Relaxed structures: InAs0.1875P0.6875Sb0.125/In0.875Ga0.125As0.3125Sb0.6875 on GaSb(110)

Each layer is strained to the substrate's lattice, and an alloy is one quasirandom cell.

Bulk InAs0.1875P0.6875Sb0.125, strained in its (110) plane (3 As, 16 In, 11 P and 2 Sb atoms), relaxed in r2SCAN+rVV10:
32
Lattice="8.6394 0 0 0 12.218 0 0 0 8.39" pbc="T T T"
In 4.336 5.958 0.932
P 2.143 4.565 1.009
P 6.496 4.57 1.007
In 8.619 6.037 0.999
P 2.145 10.727 0.972
P 6.495 10.731 1.001
In 4.323 12.183 0.997
In 8.638 12.201 0.981
In 2.058 9.188 2.998
As 4.342 1.577 3.118
As 8.62 1.576 3.118
In 6.481 3.142 3.131
Sb 4.341 7.624 3.135
As 8.599 7.609 3.128
In 6.561 9.312 3.148
In 2.16 3.111 3.15
In 4.453 0.081 5.292
In 8.515 0.103 5.307
P 2.144 4.567 5.291
P 6.495 4.568 5.29
In -0.001 6.066 5.3
Sb 2.151 10.733 5.278
P 6.5 10.731 5.301
In 4.318 5.988 5.377
In 2.149 3.003 7.344
P 4.341 1.579 7.369
P 8.619 1.586 7.371
In 6.491 3.03 7.364
P 4.348 7.602 7.369
P 8.618 7.61 7.364
In 2.165 9.003 7.445
In 6.485 9.125 7.353

Bulk In0.875Ga0.125As0.3125Sb0.6875, strained in its (110) plane (5 As, 2 Ga, 14 In and 11 Sb atoms), relaxed in r2SCAN+rVV10:
32
Lattice="8.6394 0 0 0 12.218 0 0 0 9.2282" pbc="T T T"
Sb 6.501 4.521 1.148
In 0.068 6.149 1.064
Sb 2.126 10.651 1.144
In 4.36 0.03 1.163
As 2.124 4.556 1.158
In 4.238 6.07 1.179
In 8.602 0.16 1.289
Sb 6.514 10.53 1.265
As 0.019 1.643 3.489
Sb 4.304 1.567 3.48
In 2.096 3.239 3.484
Sb 8.577 7.572 3.461
Ga 6.465 9.083 3.483
In 2.177 9.158 3.477
In 6.549 3.166 3.589
Sb 4.38 7.508 3.575
In 8.625 0.148 5.639
Sb 6.533 10.558 5.667
As 2.232 4.647 5.764
As 6.415 4.669 5.761
Ga 4.318 5.989 5.752
In 0.011 6.099 5.838
Sb 2.11 10.655 5.773
In 4.34 12.216 5.764
In 6.464 3.206 7.933
Sb 4.31 7.452 7.969
Sb 4.314 1.53 8.061
Sb 8.637 1.55 8.055
In 2.167 3.26 8.055
As 0.014 7.517 8.057
In 2.076 9.093 8.052
In 6.567 9.08 8.066

A superlattice of the two layers (16 As, 4 Ga, 60 In, 22 P and 26 Sb atoms), relaxed in r2SCAN:
128
Lattice="8.6394 0 0 0 12.218 0 0 0 35.2364" pbc="T T T"
In 4.329 5.885 0.95
P 2.127 4.563 1.027
P 6.514 4.57 1.009
In 8.628 6.028 1.032
P 2.129 10.684 0.969
P 6.512 10.673 1.013
In 8.635 12.147 1.017
In 4.326 12.073 1.086
In 2.052 9.123 2.972
As 4.347 1.53 3.141
As 8.616 1.524 3.135
In 2.155 3.046 3.128
In 6.488 3.09 3.1
Sb 4.345 7.589 3.123
As 8.596 7.573 3.16
In 6.567 9.264 3.161
Sb 2.157 10.687 5.249
In 4.455 0.041 5.316
In 8.52 0.053 5.33
P 2.148 4.511 5.275
P 6.493 4.516 5.267
In 0.001 6.004 5.307
P 6.499 10.69 5.309
In 4.32 5.942 5.367
In 2.151 2.964 7.346
In 6.491 2.988 7.35
P 4.341 1.539 7.384
P 8.621 1.543 7.391
P 4.347 7.549 7.373
P 8.621 7.561 7.36
In 2.166 8.958 7.421
In 6.485 9.074 7.355
In 4.336 5.921 9.346
P 2.146 10.678 9.345
P 2.144 4.52 9.408
P 6.497 4.529 9.381
In 8.622 5.995 9.387
P 6.495 10.683 9.392
In 4.323 12.134 9.392
In 8.639 12.156 9.395
In 2.058 9.14 11.369
As 4.344 1.525 11.51
In 2.16 3.052 11.544
In 6.482 3.088 11.492
As 8.6 7.567 11.514
In 6.56 9.268 11.539
As 8.617 1.516 11.553
Sb 4.34 7.575 11.57
P 6.495 4.53 13.633
Sb 2.152 10.693 13.646
In 4.449 0.026 13.683
P 2.143 4.514 13.683
In 0.004 5.997 13.667
P 6.501 10.691 13.694
In 8.524 0.052 13.768
In 4.315 5.924 13.818
P 4.336 1.578 15.712
In 6.49 2.972 15.664
P 8.624 7.563 15.693
In 6.486 9.037 15.695
P 8.621 1.565 15.825
In 2.146 2.988 15.757
P 4.336 7.555 15.802
In 2.159 8.92 15.764
In 4.354 0.144 17.815
In 0.056 6.154 17.81
As 2.144 4.571 17.919
In 4.249 6.141 17.918
Sb 2.145 10.705 17.934
In 8.603 0.215 18.005
Sb 6.482 4.531 17.954
Sb 6.489 10.604 18.049
Sb 4.296 1.598 20.214
As 0.024 1.69 20.23
Sb 8.583 7.618 20.203
In 2.103 3.298 20.267
Sb 4.377 7.549 20.339
Ga 6.462 9.135 20.258
In 2.182 9.224 20.272
In 6.539 3.201 20.401
In 8.63 0.198 22.383
Sb 6.539 10.601 22.446
In 4.335 0.033 22.507
As 2.231 4.699 22.546
Ga 4.319 6.039 22.522
As 6.417 4.721 22.559
In 0.012 6.157 22.602
Sb 2.103 10.693 22.582
In 6.464 3.255 24.728
Sb 4.311 7.505 24.733
Sb 4.317 1.568 24.814
Sb 8.635 1.592 24.805
In 2.168 3.298 24.828
As 0.011 7.557 24.84
In 6.571 9.127 24.849
In 2.071 9.135 24.863
In 0.063 6.184 27.077
In 4.362 0.084 27.161
As 2.127 4.6 27.158
Sb 6.498 4.553 27.183
In 4.24 6.111 27.158
Sb 2.128 10.699 27.18
In 8.6 0.208 27.268
Sb 6.513 10.578 27.279
Sb 4.301 1.614 29.489
As 0.019 1.696 29.457
In 2.095 3.294 29.491
Sb 4.383 7.552 29.544
Sb 8.577 7.613 29.479
Ga 6.467 9.127 29.502
In 2.177 9.205 29.518
In 6.547 3.214 29.643
In 8.624 0.185 31.582
Ga 4.327 6.049 31.721
Sb 6.532 10.594 31.692
In 4.341 0.046 31.775
As 2.23 4.711 31.773
As 6.414 4.704 31.84
Sb 2.109 10.687 31.829
In 0.001 6.171 31.88
Sb 4.317 7.511 33.922
Sb 8.632 1.585 33.979
In 2.168 3.279 34.038
Sb 4.322 1.549 34.098
In 6.467 3.271 34.066
As 8.638 7.574 34.13
In 6.558 9.172 34.147
In 2.079 9.164 34.158
